Relaxed structures: P-3m1 HfS2(0001) on F-43m CuI(110)

12 cells of HfS2(0001) on 5 of CuI(110), with [1-210] along [1-11]; the film is strained by −2.8% and −4.8% in the plane and +3.6% along its normal. The learned potential PET-MAD placed the film on the substrate, for up to three pairs of terminations. DFT then relaxed up to 6 Å on each side of the interface, with the rest of the substrate held and the rest of the film rigid, and the same atoms of each slab alone.

The interface (45 Cu, 48 Hf, 45 I and 96 S atoms), relaxed in r2SCAN+rVV10:
234
Lattice="-8.4643 5.9851 0 -4.2321 -11.9703 0 0 0 56" pbc="T T F"
I -10.597 -4.554 7.336
I -6.365 -4.554 7.336
I -2.132 -4.554 7.336
I -6.365 1.431 7.336
I -2.132 1.431 7.336
Cu -4.25 -11.303 8.528
Cu -8.482 -5.318 8.528
Cu -4.25 -5.318 8.528
Cu -8.482 0.667 8.528
Cu -4.25 0.667 8.528
Cu -6.327 -9.253 9.519
Cu -10.559 -3.268 9.519
Cu -6.327 -3.268 9.519
Cu -2.095 -3.268 9.519
Cu -6.327 2.718 9.519
I -8.451 -7.624 9.651
I -4.219 -7.624 9.651
I -8.451 -1.639 9.651
I -4.219 -1.639 9.651
I -8.451 4.346 9.651
Cu -8.458 -6.029 11.652
Cu -4.226 -6.029 11.652
Cu -8.458 -0.044 11.652
Cu -4.226 -0.044 11.652
Cu -8.458 5.941 11.652
I -10.576 -4.537 11.774
I -6.344 -4.537 11.774
I -2.112 -4.537 11.774
I -6.344 1.448 11.774
I -2.112 1.448 11.774
Cu -6.348 -8.978 13.848
I -8.464 -7.481 13.848
I -4.232 -7.481 13.848
Cu -10.58 -2.993 13.848
Cu -6.348 -2.993 13.848
Cu -2.116 -2.993 13.848
I -8.464 -1.496 13.848
I -4.232 -1.496 13.848
Cu -6.348 2.993 13.848
I -8.464 4.489 13.848
Cu -8.464 -5.985 15.964
Cu -4.232 -5.985 15.964
I -10.58 -4.489 15.964
I -6.348 -4.489 15.964
I -2.116 -4.489 15.964
Cu -8.464 0 15.964
Cu -4.232 0 15.964
Cu 0 0 15.964
I -6.348 1.496 15.964
I -2.116 1.496 15.964
Cu -6.348 -8.978 18.08
I -8.464 -7.481 18.08
I -4.232 -7.481 18.08
Cu -10.58 -2.993 18.08
Cu -6.348 -2.993 18.08
Cu -2.116 -2.993 18.08
I -8.464 -1.496 18.08
I -4.232 -1.496 18.08
Cu -6.348 2.993 18.08
I -8.464 4.489 18.08
Cu -8.474 -6.014 20.247
I -10.584 -4.491 20.18
I -6.347 -4.528 20.153
I -2.148 -4.524 20.152
Cu -8.473 0.018 20.21
Cu -4.216 -0.022 20.239
I -6.344 1.472 20.158
I -2.104 1.48 20.163
Cu -8.454 5.954 20.249
Cu -4.238 -6.074 20.297
Cu -6.331 -2.95 22.206
Cu -2.116 -2.917 22.191
Cu -6.359 -8.937 22.276
I -8.446 -7.463 22.336
I -8.527 -1.542 22.275
I -4.249 -1.501 22.311
Cu -6.304 3.036 22.25
I -8.435 4.472 22.316
I -4.261 -7.463 22.444
Cu -10.693 -3.024 22.351
Cu -8.384 0.365 23.924
I -2.247 1.298 24.223
I -10.545 -4.705 24.327
I -6.571 -4.42 24.322
I -6.171 1.467 24.316
I -2.055 -4.335 24.361
Cu -4.345 -4.378 25.402
Cu -4.308 -10.704 25.457
Cu -4.096 1.318 26.046
Cu -8.6 -4.192 26.054
S -7.778 -8.961 27.529
S -3.893 -0.487 27.49
S -4.907 -10.962 27.571
S -4.581 -7.473 27.563
S -10.607 -6.972 27.603
S -7.441 -5.512 27.588
S -4.236 -3.996 27.565
S -10.23 -3.483 27.613
S -1.061 -2.495 27.578
S -7.098 -1.988 27.558
S -9.885 0.006 27.6
S -6.755 1.505 27.635
Hf -5.086 -2.14 29.043
Hf -5.754 -9.12 29.078
Hf -8.618 -7.159 29.111
Hf -5.424 -5.651 29.086
Hf -2.224 -4.139 29.107
Hf -8.233 -3.638 29.132
Hf -11.051 -1.628 29.111
Hf -1.884 -0.669 29.06
Hf -7.889 -0.152 29.121
Hf -4.724 1.337 29.075
Hf -7.538 3.338 29.118
Hf -11.398 -5.154 29.152
S -3.078 -2.288 30.549
S -2.701 1.178 30.539
S -3.771 -9.283 30.592
S -6.585 -7.309 30.574
S -3.425 -5.794 30.588
S -9.388 -5.317 30.618
S -6.205 -3.798 30.572
S -9.051 -1.818 30.62
S -5.858 -0.331 30.578
S -8.714 1.678 30.62
S -5.521 3.152 30.603
S -8.374 5.172 30.604
S -4.933 -10.954 33.562
S -7.754 -8.959 33.562
S -4.58 -7.463 33.562
S -10.576 -6.964 33.562
S -7.402 -5.468 33.562
S -4.228 -3.971 33.562
S -10.223 -3.472 33.562
S -1.053 -2.475 33.562
S -7.049 -1.976 33.562
S -3.875 -0.48 33.562
S -9.87 0.019 33.562
S -6.696 1.515 33.562
Hf -5.752 -9.116 35.063
Hf -8.573 -7.121 35.063
Hf -5.399 -5.625 35.063
Hf -11.395 -5.126 35.063
Hf -2.225 -4.128 35.063
Hf -8.221 -3.63 35.063
Hf -5.047 -2.133 35.063
Hf -11.042 -1.635 35.063
Hf -1.873 -0.637 35.063
Hf -7.868 -0.138 35.063
Hf -4.694 1.358 35.063
Hf -7.515 3.353 35.063
S -3.745 -9.274 36.565
S -6.566 -7.279 36.565
S -3.392 -5.783 36.565
S -9.388 -5.284 36.565
S -6.214 -3.788 36.565
S -3.04 -2.291 36.565
S -9.035 -1.792 36.565
S -5.861 -0.296 36.565
S -2.687 1.2 36.565
S -8.682 1.699 36.565
S -5.508 3.195 36.565
S -8.33 5.19 36.565
S -4.933 -10.954 39.66
S -7.754 -8.959 39.66
S -4.58 -7.463 39.66
S -10.576 -6.964 39.66
S -7.402 -5.468 39.66
S -4.228 -3.971 39.66
S -10.223 -3.472 39.66
S -1.053 -2.475 39.66
S -7.049 -1.976 39.66
S -3.875 -0.48 39.66
S -9.87 0.019 39.66
S -6.696 1.515 39.66
Hf -5.752 -9.116 41.161
Hf -8.573 -7.121 41.161
Hf -5.399 -5.625 41.161
Hf -11.395 -5.126 41.161
Hf -2.225 -4.128 41.161
Hf -8.221 -3.63 41.161
Hf -5.047 -2.133 41.161
Hf -11.042 -1.635 41.161
Hf -1.873 -0.637 41.161
Hf -7.868 -0.138 41.161
Hf -4.694 1.358 41.161
Hf -7.515 3.353 41.161
S -3.745 -9.274 42.663
S -6.566 -7.279 42.663
S -3.392 -5.783 42.663
S -9.388 -5.284 42.663
S -6.214 -3.788 42.663
S -3.04 -2.291 42.663
S -9.035 -1.792 42.663
S -5.861 -0.296 42.663
S -2.687 1.2 42.663
S -8.682 1.699 42.663
S -5.508 3.195 42.663
S -8.33 5.19 42.663
S -4.915 -10.916 45.676
S -7.736 -8.921 45.676
S -4.562 -7.425 45.676
S -10.557 -6.926 45.676
S -7.383 -5.43 45.676
S -4.209 -3.933 45.676
S -10.205 -3.435 45.676
S -1.035 -2.437 45.676
S -7.03 -1.938 45.676
S -3.856 -0.442 45.676
S -9.852 0.057 45.676
S -6.678 1.553 45.676
Hf -5.733 -9.072 47.172
Hf -8.554 -7.077 47.172
Hf -5.38 -5.581 47.172
Hf -11.376 -5.082 47.172
Hf -2.206 -4.084 47.172
Hf -8.202 -3.585 47.172
Hf -5.028 -2.089 47.172
Hf -11.023 -1.59 47.172
Hf -1.854 -0.593 47.172
Hf -7.849 -0.094 47.172
Hf -4.675 1.402 47.172
Hf -7.496 3.397 47.172
S -3.727 -9.235 48.674
S -6.548 -7.24 48.674
S -3.374 -5.743 48.674
S -9.37 -5.245 48.674
S -6.196 -3.748 48.674
S -3.021 -2.252 48.674
S -9.017 -1.753 48.674
S -5.843 -0.257 48.674
S -2.669 1.239 48.674
S -8.664 1.738 48.674
S -5.49 3.234 48.674
S -8.312 5.229 48.674

The strained slab of P-3m1 HfS2(0001) alone (48 Hf and 96 S atoms), relaxed in r2SCAN+rVV10:
144
Lattice="-8.4643 5.9851 0 -4.2321 -11.9703 0 0 0 34.56" pbc="T T F"
S -4.957 -10.959 6.702
S -7.778 -8.964 6.702
S -4.604 -7.466 6.702
S -10.6 -6.968 6.702
S -7.425 -5.472 6.702
S -4.252 -3.976 6.702
S -10.247 -3.478 6.701
S -1.078 -2.479 6.702
S -7.073 -1.98 6.702
S -3.9 -0.484 6.702
S -9.894 0.014 6.702
S -6.72 1.51 6.702
Hf -5.769 -9.125 8.203
Hf -8.591 -7.13 8.203
Hf -5.418 -5.634 8.205
Hf -11.413 -5.134 8.205
Hf -2.243 -4.137 8.203
Hf -8.238 -3.637 8.202
Hf -5.064 -2.143 8.204
Hf -11.059 -1.643 8.201
Hf -1.891 -0.645 8.204
Hf -7.886 -0.146 8.206
Hf -4.712 1.349 8.204
Hf -7.532 3.346 8.202
S -3.769 -9.276 9.7
S -6.591 -7.282 9.701
S -3.416 -5.786 9.7
S -9.412 -5.287 9.7
S -6.239 -3.791 9.701
S -3.064 -2.295 9.701
S -9.06 -1.797 9.701
S -5.885 -0.299 9.702
S -2.711 1.197 9.701
S -8.707 1.696 9.701
S -5.533 3.192 9.701
S -8.354 5.186 9.7
S -4.945 -10.944 12.747
S -7.767 -8.949 12.747
S -4.593 -7.453 12.747
S -10.588 -6.954 12.747
S -7.414 -5.458 12.747
S -4.24 -3.961 12.747
S -10.236 -3.462 12.747
S -1.066 -2.465 12.747
S -7.061 -1.966 12.747
S -3.887 -0.47 12.747
S -9.883 0.029 12.747
S -6.709 1.525 12.747
Hf -5.765 -9.106 14.248
Hf -8.586 -7.111 14.248
Hf -5.412 -5.615 14.248
Hf -11.407 -5.116 14.248
Hf -2.238 -4.118 14.248
Hf -8.233 -3.62 14.248
Hf -5.059 -2.123 14.248
Hf -11.055 -1.625 14.248
Hf -1.885 -0.627 14.248
Hf -7.881 -0.128 14.248
Hf -4.707 1.368 14.248
Hf -7.528 3.363 14.248
S -3.757 -9.264 15.75
S -6.579 -7.269 15.75
S -3.405 -5.773 15.75
S -9.4 -5.274 15.75
S -6.226 -3.778 15.75
S -3.052 -2.281 15.75
S -9.047 -1.782 15.75
S -5.873 -0.286 15.75
S -2.699 1.21 15.75
S -8.695 1.709 15.75
S -5.521 3.205 15.75
S -8.342 5.2 15.75
S -4.945 -10.944 18.845
S -7.767 -8.949 18.845
S -4.593 -7.453 18.845
S -10.588 -6.954 18.845
S -7.414 -5.458 18.845
S -4.24 -3.961 18.845
S -10.236 -3.462 18.845
S -1.066 -2.465 18.845
S -7.061 -1.966 18.845
S -3.887 -0.47 18.845
S -9.883 0.029 18.845
S -6.709 1.525 18.845
Hf -5.765 -9.106 20.346
Hf -8.586 -7.111 20.346
Hf -5.412 -5.615 20.346
Hf -11.407 -5.116 20.346
Hf -2.238 -4.118 20.346
Hf -8.233 -3.62 20.346
Hf -5.059 -2.123 20.346
Hf -11.055 -1.625 20.346
Hf -1.885 -0.627 20.346
Hf -7.881 -0.128 20.346
Hf -4.707 1.368 20.346
Hf -7.528 3.363 20.346
S -3.757 -9.264 21.848
S -6.579 -7.269 21.848
S -3.405 -5.773 21.848
S -9.4 -5.274 21.848
S -6.226 -3.778 21.848
S -3.052 -2.281 21.848
S -9.047 -1.782 21.848
S -5.873 -0.286 21.848
S -2.699 1.21 21.848
S -8.695 1.709 21.848
S -5.521 3.205 21.848
S -8.342 5.2 21.848
S -4.927 -10.906 24.861
S -7.748 -8.911 24.861
S -4.574 -7.415 24.861
S -10.57 -6.916 24.861
S -7.396 -5.42 24.861
S -4.222 -3.923 24.861
S -10.217 -3.425 24.861
S -1.048 -2.427 24.861
S -7.043 -1.928 24.861
S -3.869 -0.432 24.861
S -9.864 0.067 24.861
S -6.69 1.563 24.861
Hf -5.746 -9.062 26.357
Hf -8.567 -7.067 26.357
Hf -5.393 -5.571 26.357
Hf -11.388 -5.072 26.357
Hf -2.219 -4.074 26.357
Hf -8.214 -3.575 26.357
Hf -5.04 -2.079 26.357
Hf -11.036 -1.58 26.357
Hf -1.866 -0.583 26.357
Hf -7.862 -0.084 26.357
Hf -4.688 1.412 26.357
Hf -7.509 3.407 26.357
S -3.739 -9.225 27.859
S -6.561 -7.23 27.859
S -3.386 -5.733 27.859
S -9.382 -5.235 27.859
S -6.208 -3.738 27.859
S -3.034 -2.242 27.859
S -9.029 -1.743 27.859
S -5.855 -0.247 27.859
S -2.681 1.249 27.859
S -8.677 1.748 27.859
S -5.503 3.244 27.859
S -8.324 5.239 27.859
